Relaxed structures: In0.625Ga0.375As0.125P0.875/In0.625Ga0.375P on In0.8125Ga0.1875P(001)

Each layer is strained to the substrate's lattice, and an alloy is one quasirandom cell.

Bulk In0.625Ga0.375As0.125P0.875, strained in its (001) plane (2 As, 6 Ga, 10 In and 14 P atoms), relaxed in r2SCAN+rVV10:
32
Lattice="8.2038 0 0 0 8.2038 0 0 0 11.3636" pbc="T T T"
In 0.036 4.135 0.587
Ga 4.059 4.133 0.592
In 0.033 8.165 0.657
Ga 4.062 8.166 0.659
P 6.05 0 1.98
As 6.055 4.097 1.988
As 2.143 4.206 2.11
P 2.148 8.098 2.098
In 2.083 2.005 3.539
In 6.119 2.005 3.532
Ga 2.093 6.203 3.528
In 6.125 6.195 3.523
P 0.117 6.171 4.873
P 3.996 6.169 4.929
P 8.202 2.04 4.997
P 4.104 2.042 5.053
In 0.043 4.144 6.443
In 4.067 4.145 6.455
In 0.043 8.167 6.465
In 4.068 8.166 6.474
P 6.146 4.215 7.901
P 6.146 8.092 7.903
P 2.067 0 8.015
P 2.065 4.102 8.013
Ga 2.085 2.044 9.292
In 6.115 2.047 9.274
Ga 2.077 6.159 9.278
Ga 6.118 6.159 9.263
P 8.198 6.168 10.466
P 0.107 2.032 10.571
P 4.095 6.163 10.627
P 3.99 2.037 10.732

Bulk In0.625Ga0.375P, strained in its (001) plane (In0.625Ga0.375P), relaxed in r2SCAN+rVV10:
{"group": "Pm", "cell": {"a": 8.204, "b": 8.204, "c": 11.259, "beta": 90.0}, "sites": [["Ga", "1a", 0.503, 0, 0.5675], ["Ga", "1a", 0.5056, 0, 0.0572], ["Ga", "1a", 0.9957, 0, 0.5663], ["Ga", "1b", 0.504, 0.5, 0.5689], ["Ga", "2c", 0.7451, 0.2457, 0.8081], ["In", "1a", 0.9963, 0, 0.0569], ["In", "1b", 0.5044, 0.5, 0.058], ["In", "1b", 0.9954, 0.5, 0.5674], ["In", "1b", 0.9954, 0.5, 0.0574], ["In", "2c", 0.2541, 0.2454, 0.8081], ["In", "2c", 0.2552, 0.2452, 0.3166], ["In", "2c", 0.7458, 0.2452, 0.318], ["P", "1a", 0.2493, 0, 0.6731], ["P", "1a", 0.2643, 0, 0.1764], ["P", "1a", 0.7372, 0, 0.182], ["P", "1a", 0.7491, 0, 0.6872], ["P", "1b", 0.2497, 0.5, 0.1872], ["P", "1b", 0.2629, 0.5, 0.6826], ["P", "1b", 0.7363, 0.5, 0.6967], ["P", "1b", 0.7502, 0.5, 0.1927], ["P", "2c", 0.5016, 0.2501, 0.4554], ["P", "2c", 0.5121, 0.2368, 0.935], ["P", "2c", 0.9874, 0.2501, 0.9245], ["P", "2c", 0.9993, 0.2364, 0.4455]]}

A superlattice of the two layers (4 As, 16 Ga, 32 In and 44 P atoms), relaxed in r2SCAN:
96
Lattice="8.2038 0 0 0 8.2038 0 0 0 33.9332" pbc="T T T"
In 0.039 4.111 0.674
Ga 4.068 4.115 0.704
In 0.032 8.181 0.706
Ga 4.075 8.18 0.776
P 6.071 0 2.065
As 6.068 4.097 2.081
As 2.141 4.189 2.193
P 2.137 8.115 2.169
In 2.081 2.003 3.623
In 6.127 2.003 3.609
Ga 2.091 6.207 3.583
In 6.137 6.196 3.598
P 0.125 6.17 4.934
P 3.996 6.17 4.979
P 4.108 2.041 5.116
P 8.202 2.04 5.068
In 0.046 4.146 6.494
In 4.067 4.148 6.504
In 0.045 8.164 6.516
In 4.068 8.163 6.523
P 6.15 4.216 7.94
P 6.149 8.09 7.94
P 2.064 4.101 8.054
P 2.066 8.202 8.051
Ga 2.081 2.039 9.32
In 6.122 2.044 9.302
Ga 2.071 6.16 9.305
Ga 6.125 6.16 9.292
P 8.2 6.176 10.495
P 0.11 2.021 10.603
P 4.096 6.164 10.629
P 3.991 2.032 10.74
Ga 4.059 4.135 11.935
In 0.041 4.135 11.958
Ga 4.064 8.159 12.02
In 0.036 8.16 12.063
As 6.047 4.099 13.323
P 6.029 8.201 13.353
As 2.157 4.216 13.452
P 2.177 8.087 13.475
In 2.113 2.021 14.863
In 6.083 2.022 14.87
Ga 2.121 6.186 14.899
In 6.095 6.177 14.869
P 0.001 2.031 16.248
P 0.103 6.175 16.167
P 4.009 6.081 16.343
P 4.093 2.13 16.426
In 0.029 4.124 17.673
Ga 4.075 4.122 17.708
In 0.029 8.183 17.722
In 4.073 8.186 17.784
P 6.051 4.131 19.023
P 2.156 4.108 19.102
P 6.17 8.189 19.183
P 2.034 0 19.263
In 6.12 2.105 20.564
In 6.12 6.109 20.606
In 2.087 2.102 20.663
In 2.088 6.107 20.67
P 8.169 2.17 22.05
P 8.177 6.04 22.067
P 4.143 2.055 22.157
P 4.135 6.152 22.174
Ga 4.148 0.004 23.438
In 8.156 0.007 23.415
Ga 4.14 4.1 23.423
Ga 8.158 4.101 23.406
P 2.043 4.101 24.586
P 2.156 0.003 24.699
P 6.152 4.102 24.76
P 6.045 0.002 24.874
In 2.078 2.094 26.106
Ga 6.118 2.094 26.106
In 2.078 6.112 26.106
Ga 6.119 6.112 26.107
P 8.095 2.057 27.416
P 8.095 6.147 27.422
P 4.205 2.174 27.507
P 4.206 6.031 27.512
In 4.15 0.004 28.844
In 8.148 0.003 28.898
Ga 4.156 4.099 28.898
In 8.158 4.098 28.918
P 2.174 4.098 30.22
P 2.073 0.002 30.274
P 6.033 4.09 30.338
P 6.121 0.011 30.399
In 2.12 2.058 31.749
In 2.121 6.143 31.739
In 6.084 6.141 31.822
In 6.08 2.061 31.867
P 0.023 6.149 33.14
P 0.036 2.046 33.177
P 4.054 2.034 33.412
P 4.077 6.163 33.374
